Relaxed structures: Nb6PtAg

In Nb6PtAg, one Pt atom in 4 was replaced by Ni, Cu or Au. All runs used one cell of 32 atoms, in which the atoms and the lattice relaxed.

Nb6PtAg (Pm-3), relaxed in PBEsol (our DFT code):
{"group": "Pm-3", "cell": {"a": 5.155}, "sites": [["Ag", "1b", 0.5, 0.5, 0.5], ["Nb", "6g", 0, 0.2451, 0.5], ["Pt", "1a", 0, 0, 0]]}

Nb6PtAg (Pm-3), relaxed in BEEF-vdW (VASP):
{"group": "Pm-3", "cell": {"a": 5.224}, "sites": [["Ag", "1b", 0.5, 0.5, 0.5], ["Nb", "6g", 0, 0.2453, 0.5], ["Pt", "1a", 0, 0, 0]]}

Ni substituting for Pt in Nb6PtAg (Pm-3), 1 in 4, relaxed in r2SCAN (our DFT code):
{"group": "Im-3", "cell": {"a": 10.367}, "sites": [["Ag", "8c", 0.25, 0.25, 0.25], ["Nb", "24g", 0, 0.1224, 0.2453], ["Nb", "24g", 0, 0.3776, 0.252], ["Ni", "2a", 0, 0, 0], ["Pt", "6b", 0, 0, 0.5]]}

Ni substituting for Pt in Nb6PtAg (Pm-3), 1 in 4, relaxed in PBEsol (our DFT code):
{"group": "Im-3", "cell": {"a": 10.285}, "sites": [["Ag", "8c", 0.25, 0.25, 0.25], ["Nb", "24g", 0, 0.1223, 0.2456], ["Nb", "24g", 0, 0.3775, 0.2518], ["Ni", "2a", 0, 0, 0], ["Pt", "6b", 0, 0, 0.5]]}

Ni substituting for Pt in Nb6PtAg (Pm-3), 1 in 4, relaxed in BEEF-vdW (VASP):
{"group": "Im-3", "cell": {"a": 10.425}, "sites": [["Ag", "8c", 0.25, 0.25, 0.25], ["Nb", "24g", 0, 0.1224, 0.2456], ["Nb", "24g", 0, 0.3775, 0.2518], ["Ni", "2a", 0, 0, 0], ["Pt", "6b", 0, 0, 0.5]]}

Cu substituting for Pt in Nb6PtAg (Pm-3), 1 in 4, relaxed in r2SCAN (our DFT code):
{"group": "Im-3", "cell": {"a": 10.374}, "sites": [["Ag", "8c", 0.25, 0.25, 0.25], ["Cu", "2a", 0, 0, 0], ["Nb", "24g", 0, 0.1234, 0.2454], ["Nb", "24g", 0, 0.3778, 0.2529], ["Pt", "6b", 0, 0, 0.5]]}

Cu substituting for Pt in Nb6PtAg (Pm-3), 1 in 4, relaxed in PBEsol (our DFT code):
{"group": "Im-3", "cell": {"a": 10.292}, "sites": [["Ag", "8c", 0.25, 0.25, 0.25], ["Cu", "2a", 0, 0, 0], ["Nb", "24g", 0, 0.1232, 0.2459], ["Nb", "24g", 0, 0.3777, 0.2526], ["Pt", "6b", 0, 0, 0.5]]}

Cu substituting for Pt in Nb6PtAg (Pm-3), 1 in 4, relaxed in BEEF-vdW (VASP):
{"group": "Im-3", "cell": {"a": 10.433}, "sites": [["Ag", "8c", 0.25, 0.25, 0.25], ["Cu", "2a", 0, 0, 0], ["Nb", "24g", 0, 0.1233, 0.2459], ["Nb", "24g", 0, 0.3777, 0.2526], ["Pt", "6b", 0, 0, 0.5]]}

Au substituting for Pt in Nb6PtAg (Pm-3), 1 in 4, relaxed in r2SCAN (our DFT code):
{"group": "Im-3", "cell": {"a": 10.404}, "sites": [["Ag", "8c", 0.25, 0.25, 0.25], ["Au", "2a", 0, 0, 0], ["Nb", "24g", 0, 0.1234, 0.2515], ["Nb", "24g", 0, 0.3778, 0.2511], ["Pt", "6b", 0, 0, 0.5]]}

Au substituting for Pt in Nb6PtAg (Pm-3), 1 in 4, relaxed in PBEsol (our DFT code):
{"group": "Im-3", "cell": {"a": 10.321}, "sites": [["Ag", "8c", 0.25, 0.25, 0.25], ["Au", "2a", 0, 0, 0], ["Nb", "24g", 0, 0.1233, 0.2516], ["Nb", "24g", 0, 0.3777, 0.2509], ["Pt", "6b", 0, 0, 0.5]]}

Au substituting for Pt in Nb6PtAg (Pm-3), 1 in 4, relaxed in BEEF-vdW (VASP):
{"group": "Im-3", "cell": {"a": 10.463}, "sites": [["Ag", "8c", 0.25, 0.25, 0.25], ["Au", "2a", 0, 0, 0], ["Nb", "24g", 0, 0.1234, 0.2518], ["Nb", "24g", 0, 0.3777, 0.2509], ["Pt", "6b", 0, 0, 0.5]]}
